Relaxed crystal structures

RbMn2SbTe (I4mm), relaxed in r2SCAN+rVV10:
{"group": "I4mm", "cell": {"a": 4.409, "c": 15.253}, "sites": [["Rb", "2a", 0, 0, 0], ["Mn", "4b", 0, 0.5, 0.2581], ["Sb", "2a", 0, 0, 0.3619], ["Te", "2a", 0, 0, 0.6476]]}

Mn2TlAsTe (Ama2), relaxed in r2SCAN+rVV10:
{"group": "Ama2", "cell": {"a": 5.86, "b": 12.28, "c": 7.468}, "sites": [["Mn", "4a", 0, 0, 0], ["Mn", "4a", 0, 0, 0.4229], ["Tl", "4b", 0.25, 0.2023, 0.5031], ["As", "4b", 0.25, 0.3936, 0.7119], ["Te", "4b", 0.25, 0.399, 0.2185]]}

Mn2TlAsTe (I4mm), relaxed in HSE06:
{"group": "I4mm", "cell": {"a": 4.31, "c": 14.847}, "sites": [["Tl", "2a", 0, 0, 0], ["Mn", "4b", 0, 0.5, 0.2908], ["As", "2a", 0, 0, 0.388], ["Te", "2a", 0, 0, 0.6727]]}
